Relaxed structures from a DFT study of CH3C(CH)CH2 adsorbed on Al/Ni-terminated NiAl(110)

They can include metastable forms and reference structures, such as a clean host or a free molecule. Learned potentials proposed many of the starting structures, and made any amorphous part.

A slab (Al32C4H6Ni32), relaxed in rev-vdW-DF2 with the first 32 atoms held:
74
Lattice="9.9787 0 0 -3.3262 9.408 0 0 0 22.5" pbc="T T F"
Ni 0 0 6
Al 2.495 0 6
Ni 4.989 0 6
Al 7.484 0 6
Al -0.832 2.352 6
Ni 1.663 2.352 6
Al 4.158 2.352 6
Ni 6.652 2.352 6
Ni -1.663 4.704 6
Al 0.832 4.704 6
Ni 3.326 4.704 6
Al 5.821 4.704 6
Al -2.495 7.056 6
Ni 0 7.056 6
Al 2.495 7.056 6
Ni 4.989 7.056 6
Al 0.832 1.176 8.037
Ni 3.326 1.176 8.037
Al 5.821 1.176 8.037
Ni 8.316 1.176 8.037
Ni 0 3.528 8.037
Al 2.495 3.528 8.037
Ni 4.989 3.528 8.037
Al 7.484 3.528 8.037
Al -0.832 5.88 8.037
Ni 1.663 5.88 8.037
Al 4.158 5.88 8.037
Ni 6.653 5.88 8.037
Ni -1.663 8.232 8.037
Al 0.832 8.232 8.037
Ni 3.326 8.232 8.037
Al 5.821 8.232 8.037
Ni 0.014 0.02 10.012
Al 2.498 0.008 10.03
Al 7.485 0.001 10.017
Al -0.835 2.364 10.047
Ni 1.65 2.354 10.019
Al 0.83 4.7 10.041
Al 2.495 7.037 10.044
Al -2.487 7.073 10.049
Ni 0.012 7.06 10.009
Ni 1.648 9.386 9.999
Al 4.15 2.341 10.057
Ni 6.649 2.365 10.057
Ni 3.367 4.702 10.111
Al 5.82 4.714 10.141
Ni 8.271 4.713 10.124
Ni 4.98 7.04 10.071
Ni 8.316 1.155 11.945
Ni 3.317 8.241 11.909
Ni 3.304 1.127 11.979
Ni 4.946 3.367 12.039
Ni -0.004 3.534 11.976
Ni 1.656 5.861 11.972
Ni -1.615 8.306 11.957
Al 5.812 1.086 12.091
Al -0.779 5.909 12.128
Ni 6.769 6.033 12.08
Al 5.83 8.28 12.082
Al 0.823 1.19 12.182
Al 2.471 3.493 12.154
Al 7.492 3.471 12.181
Al 0.843 8.212 12.17
Al 4.098 5.894 12.271
C 5.479 6.208 13.688
C 6.235 3.831 13.848
H 5.133 3.563 13.872
C 6.416 5.267 14.153
H 5.478 7.153 14.261
H 6.713 3.15 14.57
H -1.63 5.034 15.117
C 7.417 5.611 15.229
H -2.315 6.681 15.226
H 6.994 5.349 16.215

A slab (Al32C4H6Ni32), relaxed in rev-vdW-DF2 with the first 32 atoms held:
74
Lattice="9.9787 0 0 -3.3262 9.408 0 0 0 22.5" pbc="T T F"
Ni 0 0 6
Al 2.495 0 6
Ni 4.989 0 6
Al 7.484 0 6
Al -0.832 2.352 6
Ni 1.663 2.352 6
Al 4.158 2.352 6
Ni 6.652 2.352 6
Ni -1.663 4.704 6
Al 0.832 4.704 6
Ni 3.326 4.704 6
Al 5.821 4.704 6
Al -2.495 7.056 6
Ni 0 7.056 6
Al 2.495 7.056 6
Ni 4.989 7.056 6
Al 0.832 1.176 8.037
Ni 3.326 1.176 8.037
Al 5.821 1.176 8.037
Ni 8.316 1.176 8.037
Ni 0 3.528 8.037
Al 2.495 3.528 8.037
Ni 4.989 3.528 8.037
Al 7.484 3.528 8.037
Al -0.832 5.88 8.037
Ni 1.663 5.88 8.037
Al 4.158 5.88 8.037
Ni 6.653 5.88 8.037
Ni -1.663 8.232 8.037
Al 0.832 8.232 8.037
Ni 3.326 8.232 8.037
Al 5.821 8.232 8.037
Ni 4.971 0.004 10.015
Al 7.472 0.009 10.036
Al 4.147 2.342 10.034
Ni 6.649 2.349 10.009
Al -0.832 2.362 10.025
Ni 1.66 2.354 10.013
Ni -1.67 4.728 10.04
Al 0.844 4.694 10.031
Ni -0.017 7.056 10.024
Al 2.487 7.057 10.039
Ni 3.354 4.719 10.076
Al 5.831 4.729 10.12
Ni 4.983 7.058 10.131
Al 7.466 7.067 10.064
Al -0.843 9.401 10.07
Ni 6.64 9.39 10.069
Ni 8.313 1.228 11.941
Ni 4.953 3.434 11.946
Ni 1.669 5.865 11.946
Ni 3.287 8.252 11.928
Ni 3.329 1.176 11.983
Ni 0.01 3.51 11.958
Ni -1.601 8.219 12.022
Al 0.842 1.202 12.123
Al 7.485 3.495 12.122
Al -0.728 5.835 12.099
Ni 6.85 5.835 12.107
Al 5.823 1.163 12.163
Al 2.48 3.511 12.153
Al 0.847 8.229 12.156
Al 5.72 8.353 12.198
Al 4.121 5.869 12.273
C 6.807 7.365 13.531
H -2.204 7.73 13.956
C 4.857 5.914 14.196
C 6.321 6.213 14.191
H 4.634 4.962 14.703
H 4.285 6.72 14.689
H -1.749 5.683 15.107
H 6.972 4.417 15.216
C 7.152 5.503 15.233
H 6.849 5.858 16.235

A slab (Al32C4H6Ni32), relaxed in rev-vdW-DF2 with the first 32 atoms held:
74
Lattice="9.9787 0 0 -3.3262 9.408 0 0 0 22.5" pbc="T T F"
Ni 0 0 6
Al 2.495 0 6
Ni 4.989 0 6
Al 7.484 0 6
Al -0.832 2.352 6
Ni 1.663 2.352 6
Al 4.158 2.352 6
Ni 6.652 2.352 6
Ni -1.663 4.704 6
Al 0.832 4.704 6
Ni 3.326 4.704 6
Al 5.821 4.704 6
Al -2.495 7.056 6
Ni 0 7.056 6
Al 2.495 7.056 6
Ni 4.989 7.056 6
Al 0.832 1.176 8.037
Ni 3.326 1.176 8.037
Al 5.821 1.176 8.037
Ni 8.316 1.176 8.037
Ni 0 3.528 8.037
Al 2.495 3.528 8.037
Ni 4.989 3.528 8.037
Al 7.484 3.528 8.037
Al -0.832 5.88 8.037
Ni 1.663 5.88 8.037
Al 4.158 5.88 8.037
Ni 6.653 5.88 8.037
Ni -1.663 8.232 8.037
Al 0.832 8.232 8.037
Ni 3.326 8.232 8.037
Al 5.821 8.232 8.037
Ni 4.994 0.001 10.038
Al -0.801 2.337 10.045
Ni 1.69 2.345 10.02
Al 0.849 4.708 10.028
Al 2.499 7.049 10.037
Ni 5.002 7.026 10.027
Ni 0.015 7.054 10.013
Ni -3.311 9.392 10.026
Al 4.174 9.386 10.031
Al 4.192 2.358 10.08
Ni 6.685 2.366 10.104
Ni 3.369 4.681 10.056
Al 5.835 4.671 10.103
Ni 8.309 4.672 10.084
Al -2.488 7.035 10.077
Al -0.828 9.394 10.051
Ni 8.355 1.117 11.94
Ni 0.061 3.532 11.948
Ni 3.308 1.137 11.959
Ni 1.677 5.883 11.969
Ni 6.633 5.912 12.032
Ni -1.637 8.227 11.991
Ni 3.336 8.225 11.967
Al 5.863 1.126 12.091
Al 2.46 3.533 12.101
Al -0.782 5.894 12.111
Al 4.122 5.916 12.089
Al 0.847 1.163 12.163
Al 7.655 3.443 12.244
Ni 4.928 3.495 12.211
Al 0.844 8.215 12.159
Al 5.841 8.223 12.161
C 6.46 4.277 13.601
C 5.132 2.227 13.973
H 6.652 5.294 14.018
H 6.038 1.614 14.174
C 5.348 3.647 14.22
H 4.255 1.776 14.449
H 4.503 5.434 15.117
H 3.447 3.995 15.201
C 4.491 4.341 15.246
H 4.87 4.11 16.256

A slab (Al32C4H6Ni32), relaxed in rev-vdW-DF2 with the first 32 atoms held:
74
Lattice="9.9787 0 0 -3.3262 9.408 0 0 0 22.5" pbc="T T F"
Ni 0 0 6
Al 2.495 0 6
Ni 4.989 0 6
Al 7.484 0 6
Al -0.832 2.352 6
Ni 1.663 2.352 6
Al 4.158 2.352 6
Ni 6.652 2.352 6
Ni -1.663 4.704 6
Al 0.832 4.704 6
Ni 3.326 4.704 6
Al 5.821 4.704 6
Al -2.495 7.056 6
Ni 0 7.056 6
Al 2.495 7.056 6
Ni 4.989 7.056 6
Al 0.832 1.176 8.037
Ni 3.326 1.176 8.037
Al 5.821 1.176 8.037
Ni 8.316 1.176 8.037
Ni 0 3.528 8.037
Al 2.495 3.528 8.037
Ni 4.989 3.528 8.037
Al 7.484 3.528 8.037
Al -0.832 5.88 8.037
Ni 1.663 5.88 8.037
Al 4.158 5.88 8.037
Ni 6.653 5.88 8.037
Ni -1.663 8.232 8.037
Al 0.832 8.232 8.037
Ni 3.326 8.232 8.037
Al 5.821 8.232 8.037
Al 2.528 0.017 10.018
Al 4.168 2.327 10.037
Ni 6.657 2.345 10.025
Al -0.828 2.366 10.04
Ni 1.67 2.351 10.016
Al 0.811 4.686 10.027
Ni 3.312 4.677 10.038
Ni 0.005 7.052 10.005
Ni 0.021 0.003 10.061
Al 5.824 4.706 10.085
Ni 8.291 4.723 10.06
Al 2.509 7.042 10.056
Ni 4.996 7.059 10.095
Al 7.476 7.061 10.077
Ni 1.702 9.379 10.066
Al 4.169 9.389 10.108
Ni 1.605 5.803 11.931
Ni -1.56 8.307 11.914
Ni 3.36 1.166 11.98
Ni 8.359 1.259 11.976
Ni -0.001 3.53 11.983
Ni 4.962 3.455 11.965
Al 4.143 5.795 12.105
Al -0.812 5.883 12.129
Ni 6.685 5.889 12.073
Ni 3.315 8.139 12.072
Al 0.832 8.212 12.121
Al 0.869 1.21 12.166
Al 5.861 1.157 12.154
Al 2.49 3.489 12.172
Al 7.471 3.537 12.167
Al 5.871 8.351 12.192
C 6.176 7.114 13.74
C 3.713 6.904 13.908
H 3.534 8.022 13.924
H 7.099 7.061 14.33
H 2.887 6.406 14.428
C 5.052 6.553 14.363
H 4.556 4.69 15.322
C 5.166 5.59 15.511
H 6.205 5.276 15.674
H 4.777 6.05 16.434

A slab (Al32C4H6Ni32), relaxed in rev-vdW-DF2 with the first 32 atoms held:
74
Lattice="9.9787 0 0 -3.3262 9.408 0 0 0 22.5" pbc="T T F"
Ni 0 0 6
Al 2.495 0 6
Ni 4.989 0 6
Al 7.484 0 6
Al -0.832 2.352 6
Ni 1.663 2.352 6
Al 4.158 2.352 6
Ni 6.652 2.352 6
Ni -1.663 4.704 6
Al 0.832 4.704 6
Ni 3.326 4.704 6
Al 5.821 4.704 6
Al -2.495 7.056 6
Ni 0 7.056 6
Al 2.495 7.056 6
Ni 4.989 7.056 6
Al 0.832 1.176 8.037
Ni 3.326 1.176 8.037
Al 5.821 1.176 8.037
Ni 8.316 1.176 8.037
Ni 0 3.528 8.037
Al 2.495 3.528 8.037
Ni 4.989 3.528 8.037
Al 7.484 3.528 8.037
Al -0.832 5.88 8.037
Ni 1.663 5.88 8.037
Al 4.158 5.88 8.037
Ni 6.653 5.88 8.037
Ni -1.663 8.232 8.037
Al 0.832 8.232 8.037
Ni 3.326 8.232 8.037
Al 5.821 8.232 8.037
Ni 1.657 2.353 10.012
Ni -1.652 4.702 10.015
Al 0.835 4.699 10.047
Ni 3.321 4.71 10.015
Al 5.833 4.694 10.019
Al -2.469 7.042 10.04
Ni 0.011 7.051 10.026
Ni 5.002 7.052 10.031
Al -0.82 9.398 10.018
Ni 6.651 9.405 10.042
Ni 5.032 0.011 10.1
Al 7.496 0 10.084
Ni 6.639 2.302 10.125
Al 9.135 2.332 10.09
Al 4.151 2.356 10.063
Al 2.505 7.062 10.076
Ni 3.264 1.135 11.938
Ni 5.003 3.601 11.939
Ni 0.03 3.541 11.982
Ni 1.657 5.842 11.978
Ni 6.661 5.85 11.951
Ni -1.615 8.231 11.956
Ni 8.4 1.121 12.142
Al 0.861 1.184 12.131
Al 2.514 3.515 12.15
Al 7.523 3.541 12.105
Al 4.153 5.877 12.139
Al 0.856 8.202 12.141
Ni 3.379 8.234 12.076
Al 5.919 8.165 12.071
Al -0.823 5.875 12.164
Al 5.692 1.238 12.279
C 4.556 8.993 13.492
H 5.383 8.442 14.025
C 7.605 0.764 14.227
C 6.218 1.292 14.24
H 6.134 2.284 14.71
H 5.532 0.595 14.753
H 9.556 0.837 15.201
C 8.537 1.236 15.318
H 8.596 2.334 15.329
H 8.14 0.923 16.3
